Relaxed structures: amorphous SiO2/HfO2 with an oxide layer of 50% Ba and 50% Mo

Each slab has the added oxide between SiO2 below and HfO2 above. Learned potentials melted, quenched and relaxed it. DFT then relaxed only its middle, for up to 12 steps.

A slab (Ba4Hf24Mo4O112Si24), relaxed in r2SCAN:
168
Lattice="10.5 0 0 0 10.5 0 0 0 30" pbc="T T F"
O 3.533 9.895 5.134
O 1.272 0.677 5.223
O 3.287 2.171 5.19
O 3.229 7.18 5.484
O 9.991 2.781 5.577
Si 2.821 0.724 5.737
O 2.45 4.68 5.701
O 9.232 0.253 5.926
O 5.011 3.895 5.878
Si 0.002 1.269 5.984
O 7.404 2.807 6.034
Si 3.462 3.5 6.097
Si 3.416 8.642 6.165
Si 2.376 6.126 6.395
Si 8.826 3.444 6.505
O 8.62 5.064 6.604
O 0.836 6.633 6.557
Si 6.089 3.212 6.881
O 1.993 8.897 6.961
O 4.726 8.61 7.098
O 7.237 9.408 7.052
Si 8.752 9.887 7.226
O 3.221 0.674 7.343
O 6.768 6.92 7.298
O 9.786 8.64 7.398
O 0.48 1.343 7.544
Si 0.744 7.982 7.487
O 5.498 1.942 7.703
O 3.233 3.182 7.696
Si 7.53 5.58 7.72
Si 6.188 8.374 7.716
O 6.457 4.384 7.933
O 3.021 6.167 7.91
O 9.069 2.975 8.047
Si 3.953 1.817 8.245
O 8.807 0.345 8.545
Si 9.789 1.639 8.604
O 1.13 7.526 9.028
O 8.32 5.802 9.098
Si 2.571 6.812 9.34
O 6.036 8.633 9.351
O 3.824 1.377 9.737
O 3.567 7.96 9.949
O 10.332 1.87 10.088
O 2.499 5.581 10.402
Si 4.855 8.77 10.534
Si 7.897 5.567 10.644
O 6.262 5.799 10.749
O 4.255 3.449 10.932
Si 4.563 1.734 11.142
O 8.047 3.982 11.053
O 4.828 10.224 11.206
O 6.179 1.909 11.39
Si 3.321 4.631 11.456
O 8.67 6.653 11.51
O 10.119 10.097 11.522
Si 10.12 1.164 11.555
Ba 7.842 9.327 11.677
O 5.372 7.923 11.902
Si 7.441 2.784 11.974
O 8.637 1.683 12.097
Si 5.616 6.312 12.134
O 3.497 1.526 12.405
O 2.187 3.946 12.422
O 4.157 5.673 12.383
O 0.761 1.797 12.53
Si 2.193 2.382 12.89
Ba 10.448 6.735 13.237
O 6.975 3.417 13.4
O 6.597 6.049 13.38
Si 7.307 4.811 14.226
O 8.876 8.691 14.206
Ba 4.157 9.705 14.216
O 6.857 10.445 14.248
O 8.886 4.961 14.399
O 1.534 8.743 14.353
O 2.31 2.294 14.505
O 9.37 0.955 14.898
O 4.1 4.105 15.182
Mo 8.342 10.094 15.152
O 4.917 7.047 15.511
Si 3.486 2.677 15.584
O 6.475 4.826 15.645
O 4.669 1.548 15.671
Ba 10.364 3.383 15.833
O 0.641 6.764 15.9
Mo 1.161 8.428 16.054
Mo 4.804 5.524 16.285
O 10.244 9.38 16.478
O 2.796 9.251 16.615
O 3.023 5.727 16.83
O 2.584 2.755 16.908
O 7.481 10.133 16.88
O 7.846 2.545 16.977
Hf 6.163 1.57 17.135
O 8.31 5.207 17.909
O 5.133 2.961 18.138
O 5.207 5.529 18.115
O 4.493 0.483 18.446
O 1.638 7.79 18.357
O 1.845 0.684 18.547
O 10.397 3.709 18.523
O 7.051 7.791 18.533
O 9.577 0.757 18.663
O 9.441 7.829 18.674
O 4.238 7.872 18.655
Hf 2.942 9.469 18.674
Hf 3.146 2.254 18.756
Hf 3.022 6.193 18.773
Hf 8.644 2.661 18.864
Hf 8.251 9.667 18.856
O 7.088 1.043 18.991
Mo 8.215 6.395 19.112
O 2.831 4.204 19.243
O 7.217 3.518 19.906
Hf 5.445 4.24 19.893
Hf 0.49 0.695 20.134
Hf 0.433 7.793 20.099
Hf 5.599 7.765 20.095
Hf 5.565 0.583 20.218
Hf 0.868 4.064 20.215
O 1.496 6.059 20.219
O 6.825 6.047 20.289
O 1.613 9.414 20.317
O 6.836 9.458 20.329
O 1.79 2.294 20.423
O 4.517 2.408 20.546
O 4.316 6.044 20.549
O 9.461 6.025 20.487
O 4.288 9.504 20.585
O 9.554 9.51 20.577
O 9.71 2.457 20.666
O 5.484 0.735 22.244
O 5.485 4.232 22.244
O 5.486 7.734 22.241
O 0.236 0.725 22.258
O 0.238 4.227 22.261
O 0.237 7.729 22.261
O 2.957 0.729 22.439
O 2.96 4.232 22.442
O 8.211 4.235 22.449
O 2.957 7.732 22.438
O 8.213 7.737 22.45
O 8.21 0.738 22.451
Hf 4.077 2.482 22.725
Hf 9.328 2.485 22.745
Hf 4.076 5.984 22.725
Hf 9.328 5.985 22.745
Hf 4.076 9.482 22.723
Hf 9.328 9.488 22.744
Hf 1.495 0.728 23.838
Hf 6.736 0.737 23.833
Hf 1.497 4.229 23.84
Hf 6.738 4.236 23.832
Hf 1.496 7.73 23.84
Hf 6.738 7.737 23.829
O 0.205 2.479 24.214
O 5.446 2.488 24.201
O 0.2 5.977 24.218
O 5.445 5.989 24.199
O 0.201 9.485 24.217
O 5.445 9.486 24.197
O 2.647 2.478 24.257
O 7.888 2.488 24.267
O 2.643 5.983 24.257
O 7.885 5.987 24.262
O 2.644 9.477 24.257
O 7.885 9.488 24.263

A slab (Ba4Hf24Mo4O112Si24), relaxed in r2SCAN:
168
Lattice="10.5 0 0 0 10.5 0 0 0 30" pbc="T T F"
O 6.418 1.572 5.194
O 6.151 4.342 5.22
O 4.098 6.416 5.195
O 1.29 6.825 5.239
O 9.166 7.465 5.339
O 8.534 3.008 5.367
O 7.341 9.453 5.5
O 0.769 2.7 5.766
Si 6.956 3.012 5.763
O 10.021 4.987 5.829
Si 5.498 5.743 5.827
O 6.619 6.899 5.771
O 4.811 10.078 5.759
Si 2.75 7.057 5.934
Si 6.309 0.128 5.953
Si 10.364 6.546 5.969
Si 7.791 7.989 6.054
O 2.642 0.963 6.224
Si 9.867 3.431 6.174
O 2.774 8.665 6.165
Si 3.431 10.082 6.588
Si 2.055 2.389 6.722
O 3.116 3.634 6.742
O 5.06 5.32 7.334
O 2.64 6.227 7.328
O 6.863 2.955 7.396
O 6.517 0.387 7.538
O 10.346 6.828 7.58
O 9.66 3.035 7.749
Si 3.524 4.917 7.687
O 8.091 8.083 7.661
O 3.594 10.123 8.194
O 1.585 2.335 8.28
Si 6.589 1.735 8.424
Si 9.029 7.041 8.5
O 8.13 5.674 8.674
Si 9.216 4.26 8.905
O 2.964 4.425 9.131
O 5.365 2.272 9.405
Si 1.595 3.565 9.397
O 0.278 4.548 9.357
O 7.742 1.346 9.527
Si 3.353 9.932 9.725
O 9.481 7.684 9.899
O 3.14 0.978 10.056
O 8.49 3.657 10.206
O 1.992 9.198 10.203
O 4.572 9.26 10.553
Si 8.025 2.252 10.839
Si 5.199 2.85 10.94
O 1.606 2.855 10.883
O 4.928 4.422 10.987
Si 2.574 1.651 11.368
Si 9.443 7.809 11.528
O 6.626 2.483 11.671
O 4.601 6.871 11.716
O 2.438 5.351 11.802
O 8.07 8.666 11.843
Si 1.665 9.379 11.795
O 9.188 1.757 11.854
O 4.028 2.189 11.964
Si 3.989 5.372 11.957
Si 4.449 8.435 11.966
O 0.205 8.796 12.047
O 1.774 0.501 12.203
O 9.459 6.45 12.296
O 2.953 8.739 12.59
O 5.624 9.052 12.941
Si 7.26 9.261 13.083
O 7.547 0.311 13.301
Ba 0.544 4.965 13.278
O 4.359 4.724 13.474
O 6.322 6.49 13.479
Mo 9.399 1.364 13.703
O 0.398 2.228 13.97
Ba 5.651 1.695 14.486
O 7.74 8.483 14.515
O 9.86 10.328 14.495
O 8.379 2.314 14.779
Si 3.946 5.049 14.997
Mo 6.776 6.821 15.045
O 2.63 5.955 15.062
O 8.147 5.777 15.367
O 5.325 5.6 15.75
O 0.268 5.999 15.912
O 3.824 3.728 15.966
O 4.167 0.471 16.145
O 3.179 8.219 16.091
Hf 8.978 9.457 16.192
O 7.472 0.208 16.31
Mo 1.688 7.191 16.405
O 5.974 7.932 16.41
O 0.494 8.541 16.472
Ba 2.006 1.737 16.651
O 6.495 2.862 16.844
O 9.564 3.531 16.938
Hf 8.254 1.979 17.021
Hf 9.268 5.419 17.135
Hf 4.457 9.375 17.134
O 9.806 0.454 17.317
Hf 5.255 4.21 17.5
O 8.515 7.888 17.482
O 7.288 5.286 17.92
O 1.987 6.587 17.978
Hf 6.601 7.208 18.353
O 3.182 9.6 18.619
O 4.229 3.008 18.673
O 4.939 6.023 18.695
O 5.854 9.117 18.699
O 0.796 2.025 18.888
O 10.039 6.144 18.874
O 8.51 2.003 19.047
Mo 10.034 0.944 19.383
O 0.524 9.679 19.433
Hf 9.423 8.223 19.484
O 8.392 9.936 19.779
O 7.631 7.452 20.019
O 2.572 4.638 20.339
Hf 0.906 5.879 20.388
Hf 2.389 9.579 20.369
Hf 3.543 2.823 20.532
O 2.503 7.402 20.544
O 2.685 1.009 20.621
Hf 4.095 6.165 20.577
Hf 6.509 9.55 20.58
Ba 7.9 4.146 20.703
O 5.532 0.657 20.995
O 5.06 4.289 21.047
O 10.429 7.586 21.042
O 5.217 7.841 21.033
O 10.22 1.032 21.085
O 10.391 4.407 21.079
O 3.76 2.541 22.682
O 9.01 2.541 22.685
O 3.76 6.043 22.683
O 9.01 6.042 22.685
O 3.761 9.541 22.682
O 9.011 9.539 22.684
O 1.038 2.538 22.885
O 6.289 2.54 22.88
O 1.038 6.037 22.883
O 6.289 6.039 22.879
O 1.039 9.538 22.882
O 6.288 9.54 22.879
Hf 5.178 0.791 23.167
Hf 10.427 0.786 23.169
Hf 5.177 4.291 23.165
Hf 10.426 4.287 23.171
Hf 5.176 7.79 23.165
Hf 10.426 7.787 23.17
Hf 2.514 2.537 24.27
Hf 7.763 2.539 24.27
Hf 2.514 6.037 24.27
Hf 7.763 6.039 24.27
Hf 2.515 9.536 24.269
Hf 7.762 9.539 24.269
O 3.811 0.789 24.639
O 9.059 0.788 24.642
O 3.809 4.289 24.638
O 9.059 4.291 24.643
O 3.81 7.79 24.641
O 9.059 7.79 24.644
O 1.369 0.786 24.695
O 6.618 0.79 24.692
O 1.368 4.288 24.698
O 6.618 4.291 24.693
O 1.37 7.787 24.694
O 6.618 7.79 24.691

A slab (Ba4Hf24Mo4O112Si24), relaxed in r2SCAN:
168
Lattice="10.5 0 0 0 10.5 0 0 0 30" pbc="T T F"
O 5.259 4.156 5.149
O 2.559 4.74 5.08
O 4.433 6.752 5.093
O 10.474 4.151 5.416
Si 4.066 5.213 5.527
O 2.59 8.597 5.526
O 5.955 1.586 5.634
O 5.133 9.379 5.589
O 7.864 3.404 5.827
O 10.284 9.016 5.804
Si 4.122 8.143 5.932
Si 6.244 3.152 6.013
Si 1.242 4.993 6.031
O 0.971 6.608 6.062
O 7.634 10.082 6.09
Si 6.064 0.06 6.247
Si 1.165 8.214 6.234
Si 9.262 3.897 6.491
Si 8.955 9.348 6.73
O 3.843 5.244 7.126
O 9.126 5.378 7.133
O 8.441 7.936 7.303
O 4.256 7.725 7.53
O 5.896 3.523 7.559
O 1.379 4.453 7.583
O 5.434 0.229 7.747
O 9.848 2.943 7.706
O 1.408 8.662 7.767
O 6.817 6.023 7.907
O 9.446 10.3 7.944
Si 8.358 6.497 7.983
Si 3.867 6.323 8.32
Si 6.134 4.733 8.621
Si 0.545 3.571 8.68
O 2.523 6.633 9.097
Si 1.652 7.993 9.223
Si 5.851 0.118 9.32
O 4.863 5.493 9.318
Si 8.801 0.146 9.376
O 8.481 1.727 9.544
O 7.331 9.929 9.483
O 8.637 6.577 9.557
O 1.369 2.635 9.691
O 10.433 4.718 9.692
O 7.052 4.03 9.753
O 5.919 1.611 9.973
O 0.433 7.402 10.096
O 2.377 9.094 10.137
O 4.896 9.714 10.226
Si 7.244 2.51 10.254
Si 9.964 6.11 10.333
O 9.816 10.133 10.518
Si 3.696 9.005 11.076
Si 1.355 2.825 11.364
O 4.103 7.582 11.625
O 10.273 2.59 11.724
O 7.587 2.583 11.825
O 9.783 5.991 11.921
O 2.147 1.532 11.964
O 2.016 4.109 12
Si 9.821 9.859 12.124
O 9.044 8.481 12.416
O 3.451 9.899 12.427
Si 8.976 2.184 12.556
O 0.823 9.855 12.733
O 8.939 0.558 12.794
Ba 1.932 6.44 12.907
Ba 6.263 8.437 12.909
Si 2.177 0.263 12.952
Si 9.139 6.939 13.15
O 7.642 6.587 13.485
O 8.948 2.921 13.97
O 10.242 7.002 14.285
O 2.485 0.683 14.47
Ba 3.738 3.005 14.611
O 5.64 0.901 15.048
O 2.365 5.368 15.226
O 0.495 1.951 15.314
O 7.321 9.173 15.298
Si 9.486 2.442 15.412
O 6.209 3.908 15.501
O 8.492 1.2 15.88
Mo 6.932 0.233 15.98
O 1.145 9.361 15.969
Mo 1.502 0.504 16.341
O 9.087 3.717 16.348
Ba 9.494 7.808 16.656
Mo 7.302 4.05 16.834
O 2.415 3.334 16.902
Mo 2.109 5.056 16.961
O 3.02 0.604 17.279
O 7.173 5.684 17.529
O 0.481 5.758 17.459
O 0.281 0.78 17.572
O 3.523 5.897 17.624
O 6.503 10.443 17.66
O 6.941 2.724 17.871
O 8.908 9.973 19.228
O 1.906 4.679 19.343
O 8.92 7.227 19.262
O 5.347 4.609 19.389
O 8.847 4.72 19.442
O 1.748 9.956 19.416
Hf 3.367 0.759 19.501
Hf 7.25 0.811 19.518
O 5.261 1.605 19.47
O 1.776 1.996 19.453
O 8.915 1.985 19.47
O 1.854 7.188 19.482
O 5.375 7.169 19.495
Hf 0.074 0.636 19.735
Hf 0.134 5.842 19.686
Hf 7.07 5.795 19.722
Hf 3.649 5.857 19.739
O 3.841 9.606 20.602
O 6.91 9.629 20.637
Hf 8.83 8.542 20.768
Hf 5.323 3.171 20.875
Hf 1.847 8.547 20.884
Hf 1.857 3.303 20.97
Hf 8.867 3.334 20.981
Hf 5.363 8.405 21.041
O 0.135 4.38 21.128
O 0.039 9.588 21.127
O 3.627 4.337 21.156
O 7.053 4.32 21.152
O 3.526 1.839 21.316
O 7.103 1.85 21.301
O 0.052 7.123 21.308
O 7.184 7.144 21.336
O 0.099 1.886 21.387
O 3.586 7.168 21.384
O 1.845 0.161 22.982
O 5.343 0.161 22.982
O 8.846 0.161 22.982
O 1.843 5.412 22.98
O 5.345 5.412 22.98
O 8.846 5.412 22.979
O 1.845 2.686 23.174
O 5.345 2.687 23.176
O 8.842 2.687 23.174
O 1.843 7.938 23.172
O 5.344 7.938 23.175
O 8.844 7.937 23.174
Hf 0.092 1.572 23.463
Hf 3.594 1.571 23.465
Hf 7.093 1.572 23.465
Hf 0.093 6.822 23.462
Hf 3.593 6.823 23.462
Hf 7.093 6.823 23.463
Hf 1.845 4.158 24.563
Hf 5.345 4.158 24.563
Hf 8.844 4.159 24.563
Hf 1.844 9.408 24.564
Hf 5.345 9.408 24.565
Hf 8.845 9.408 24.565
O 0.095 0.202 24.939
O 3.594 0.202 24.94
O 7.094 0.201 24.939
O 0.093 5.452 24.937
O 3.593 5.452 24.937
O 7.096 5.452 24.936
O 0.093 3.011 24.986
O 3.594 3.011 24.989
O 7.093 3.01 24.992
O 0.094 8.26 24.988
O 3.593 8.26 24.988
O 7.095 8.26 24.99

A slab (Ba4Hf24Mo4O112Si24), relaxed in r2SCAN:
168
Lattice="10.5 0 0 0 10.5 0 0 0 30" pbc="T T F"
O 8.712 0.802 5.111
O 0.924 1.578 5.225
O 3.571 0.845 5.277
O 3.072 6.178 5.266
O 9.361 3.34 5.353
O 2.744 3.464 5.366
O 6.132 10.405 5.509
O 8.337 8.736 5.552
Si 9.87 1.815 5.69
O 0.664 5.128 5.674
O 4.128 8.732 5.736
Si 2.43 1.911 5.794
O 8.807 6.131 5.762
Si 2.249 4.91 5.915
Si 7.721 10.218 5.854
Si 4.583 10.281 6.035
Si 9.651 4.77 6.096
Si 3.612 7.319 6.322
Si 8.448 7.494 6.592
O 4.711 6.505 7.201
O 9.931 1.533 7.294
O 7.008 7.413 7.286
O 2.352 7.602 7.332
O 2.51 1.845 7.421
O 2.392 4.998 7.54
O 7.852 10.403 7.466
O 4.439 0.126 7.638
O 9.295 4.494 7.669
O 9.434 7.773 7.87
O 7.606 2.42 7.963
Si 8.604 1.15 8.147
O 6.715 4.896 8.05
Si 6.062 6.389 8.061
Si 3.667 1.329 8.44
Si 7.96 3.932 8.421
Si 2.115 6.365 8.371
O 4.771 2.489 8.816
O 0.696 6.521 9.165
Si 9.947 7.543 9.338
O 9.214 0.823 9.618
O 3.18 6.456 9.568
O 5.867 6.876 9.577
O 3.011 0.499 9.683
O 10.389 8.969 9.946
O 8.438 4.017 9.99
O 8.713 7.062 10.245
Si 4.556 3.113 10.346
O 5.317 4.5 10.534
Si 10.031 10.369 10.647
O 2.991 3.46 10.653
Si 5.559 6.041 10.925
Si 2.536 10.188 11.012
O 0.438 3.774 11.12
Si 2.927 6.966 11.084
O 2.448 8.533 11.051
O 1.004 0.285 11.28
O 5.197 1.971 11.299
Si 9.318 4.001 11.4
Si 1.907 4.152 11.683
O 2.013 5.809 11.786
Si 8.294 6.678 11.766
O 4.394 6.807 11.759
O 6.832 6.044 11.871
O 9.046 10.311 11.936
O 3.645 0.036 12.141
O 9.32 5.501 12.14
O 6.34 10.216 12.297
Si 5.081 0.789 12.406
O 8.79 2.898 12.39
O 8.162 8.04 12.659
Si 7.809 9.643 12.791
O 2.236 3.502 13.139
O 4.985 1.512 13.851
Ba 9.996 1.592 13.922
O 8.037 10.04 14.319
O 4.897 4.336 14.421
O 2.106 1.096 14.562
Hf 3.418 2.725 14.57
O 7.596 5.476 14.609
O 3.988 9.445 15.112
O 1.229 9.134 15.257
Mo 6.349 4.657 15.424
O 0.368 5.845 15.69
Mo 2.552 10.196 15.711
Ba 9.263 8.435 16.012
Ba 6.287 0.541 16.087
O 6.918 3.145 16.059
O 2.756 3.842 16.096
O 3.841 1.469 16.386
O 9.816 3.396 16.368
Ba 3.083 6.49 16.515
O 8.958 0.609 16.724
O 5.804 5.819 16.801
Mo 10.312 5.015 17.085
O 1.35 0.889 17.163
O 8.734 5.865 17.391
O 2.771 9.273 17.459
Hf 10.152 1.771 17.587
Hf 2.954 2.653 17.759
O 7.415 8.347 17.908
O 1.081 3.444 18.224
O 1.057 5.895 18.161
Hf 6.911 6.365 18.431
O 4.208 3.905 18.62
O 0.298 8.472 18.975
Hf 1.711 9.96 18.965
O 5.66 0.319 19.059
O 10.41 0.689 19.303
O 2.924 1.187 19.331
O 5.403 7.566 19.259
O 9.646 4.281 19.465
Hf 6.677 9.244 19.544
O 6.864 4.73 19.655
Hf 1.204 4.808 19.927
O 8.187 6.84 20.14
O 2.824 6.159 20.191
O 8.064 1.702 20.377
O 3.011 9.336 20.38
O 8.389 9.593 20.533
Hf 4.365 0.656 20.585
Hf 4.355 4.24 20.585
Hf 9.813 8.036 20.598
O 2.493 3.59 20.685
Hf 8.469 4.921 20.793
Hf 4.042 7.583 20.781
Mo 9.486 0.91 20.888
O 5.149 2.458 21.196
O 0.007 6.062 21.195
O 10.485 2.349 21.312
O 5.23 5.98 21.346
O 5.433 9.412 21.253
O 0.218 9.719 21.341
O 4.089 0.779 22.902
O 9.341 0.773 22.9
O 4.09 4.267 22.893
O 9.344 4.285 22.892
O 4.095 7.756 22.899
O 9.347 7.784 22.891
O 1.368 0.775 23.107
O 6.613 0.777 23.096
O 1.367 4.278 23.094
O 6.619 4.276 23.08
O 1.374 7.779 23.091
O 6.62 7.772 23.082
Hf 0.255 2.528 23.385
Hf 5.498 2.527 23.383
Hf 0.254 6.03 23.378
Hf 5.499 6.022 23.377
Hf 0.254 9.525 23.39
Hf 5.506 9.521 23.38
Hf 2.839 0.774 24.49
Hf 8.086 0.777 24.481
Hf 2.838 4.274 24.482
Hf 8.083 4.28 24.473
Hf 2.838 7.77 24.484
Hf 8.088 7.775 24.473
O 9.374 2.534 24.847
O 9.375 6.034 24.844
O 4.13 9.517 24.847
O 1.687 2.528 24.915
O 4.128 2.527 24.859
O 6.936 2.533 24.906
O 1.685 6.028 24.911
O 4.128 6.013 24.853
O 6.933 6.027 24.902
O 1.69 9.52 24.92
O 6.939 9.523 24.904
O 9.378 9.526 24.856

A slab (Ba4Hf24Mo4O112Si24), relaxed in r2SCAN:
168
Lattice="10.5 0 0 0 10.5 0 0 0 30" pbc="T T F"
O 4.519 5.859 5.095
O 6.736 7.377 5.234
O 4.384 8.617 5.197
O 4.951 3.143 5.429
O 5.227 0.574 5.631
O 8.844 5.83 5.572
Si 5.155 7.275 5.618
O 8.979 3.137 5.771
O 2.621 10.382 5.884
O 0.638 4.596 6.028
Si 4.517 4.554 6.086
Si 4.161 9.939 6.103
Si 8.043 7.101 6.169
O 9.036 8.365 6.231
O 8.569 0.456 6.277
O 1.422 2.11 6.339
Si 9.541 4.578 6.288
Si 5.426 1.963 6.446
Si 8.461 1.982 6.793
O 3.075 4.313 6.779
Si 1.598 0.597 6.919
Si 1.624 3.633 6.893
O 6.899 2.22 7.012
Si 9.264 9.726 7.067
O 0.322 10.137 7.112
O 5.689 4.797 7.193
O 5.017 7.252 7.244
O 7.51 6.721 7.666
O 4.37 9.854 7.742
O 4.508 1.939 7.8
O 9.303 4.631 7.921
Si 6.006 6.187 7.965
O 9.339 2.092 8.174
O 2.257 0.732 8.398
O 1.1 3.578 8.446
O 8.564 9.489 8.534
Si 3.866 0.668 8.584
Si 10.008 3.449 8.806
Ba 2.801 6.205 9.348
O 5.659 6.284 9.536
O 3.424 3.968 9.758
O 4.385 0.63 10.072
Si 8.303 9.329 10.109
O 6.937 8.5 10.233
O 9.843 3.248 10.385
O 4.324 8.193 10.628
O 9.594 8.458 10.629
O 8.122 0.289 10.799
Si 5.83 7.446 10.783
O 1.781 8.823 10.863
Si 3.021 3.573 11.227
O 1.605 2.858 11.493
Si 0.387 8.31 11.59
Si 4.47 0.937 11.671
Si 3.218 8.763 11.709
Si 0.046 2.759 11.826
O 4.093 2.499 11.877
O 2.89 5.102 11.938
O 0.729 6.732 11.916
O 5.946 0.632 12.219
Si 7.538 0.879 12.23
O 6.118 6.893 12.198
O 3.536 10.239 12.291
O 10.354 1.238 12.43
O 7.795 2.441 12.536
O 3.006 7.577 12.777
O 9.97 3.799 12.899
Si 2.04 6.235 12.853
O 0.054 9.136 12.923
O 8.286 10.426 13.332
Si 9.935 0.054 13.506
Si 8.452 3.635 13.529
O 7.627 4.973 13.561
Ba 5.074 5.023 13.89
O 1.856 5.7 14.287
O 3.892 2.733 14.51
Ba 7.896 7.527 14.524
O 5.322 7.561 14.907
O 10.264 0.051 15.043
O 8.612 3.038 15.035
O 1.975 8.753 15.328
O 1.909 1.031 15.925
Mo 3.495 1.959 16.029
O 8.793 5.584 16.184
O 4.737 0.866 16.412
Mo 1.128 9.78 16.36
O 5.253 5.479 16.492
Mo 5.18 7.203 16.642
Mo 8.635 3.931 16.73
Ba 1.375 5.851 16.724
O 10.319 8.634 17.013
O 3.502 7.688 17.128
O 6.742 7.993 17.14
O 3.282 3.285 17.231
O 7.024 3.336 17.194
O 10.276 3.367 17.196
O 1.959 9.771 17.99
O 8.626 4.484 18.797
O 1.565 4.557 18.987
O 5.099 7.104 18.965
O 8.575 7.163 19.017
O 1.484 7.344 19.02
O 5.086 9.608 18.983
O 8.482 9.688 18.967
O 5.056 1.937 19.104
O 1.556 2.006 19.094
O 8.603 1.998 19.115
O 5.062 4.408 19.079
Hf 10.13 8.43 19.143
Hf 3.389 8.434 19.153
Hf 6.75 3.199 19.318
Hf 6.826 8.502 19.288
Hf 10.357 3.234 19.363
Hf 3.339 3.292 19.354
O 10.498 9.986 20.39
Hf 5.049 0.541 20.511
Hf 8.555 0.585 20.509
Hf 5.083 5.808 20.539
Hf 8.573 5.829 20.524
Hf 1.55 5.916 20.537
O 3.153 9.969 20.505
Hf 1.583 0.72 20.603
O 6.883 4.684 20.741
O 10.298 4.713 20.775
O 3.282 4.755 20.81
O 6.806 9.961 20.778
O 3.339 7.277 20.899
O 3.324 1.995 21.024
O 6.818 1.954 20.99
O 10.316 1.972 21.039
O 6.811 7.234 20.954
O 10.275 7.267 20.956
O 1.566 6.102 22.644
O 5.059 6.097 22.648
O 8.558 6.099 22.645
O 1.57 0.846 22.669
O 5.062 0.844 22.67
O 8.557 0.844 22.671
O 1.568 8.629 22.842
O 5.071 8.627 22.845
O 8.566 8.627 22.843
O 1.566 3.373 22.854
O 5.062 3.37 22.864
O 8.562 3.369 22.859
Hf 3.318 7.51 23.124
Hf 6.817 7.509 23.126
Hf 10.317 7.512 23.122
Hf 3.313 2.255 23.156
Hf 6.811 2.256 23.157
Hf 10.315 2.258 23.151
Hf 1.565 4.851 24.233
Hf 5.062 4.851 24.24
Hf 8.563 4.85 24.235
Hf 1.569 10.088 24.246
Hf 5.069 10.088 24.249
Hf 8.567 10.088 24.248
O 3.315 0.882 24.63
O 6.811 0.884 24.631
O 10.316 0.883 24.621
O 3.311 6.142 24.601
O 6.811 6.143 24.602
O 10.313 6.142 24.594
O 3.31 3.7 24.676
O 6.814 3.703 24.674
O 10.316 3.703 24.669
O 3.32 8.938 24.66
O 6.821 8.939 24.665
O 10.318 8.94 24.66
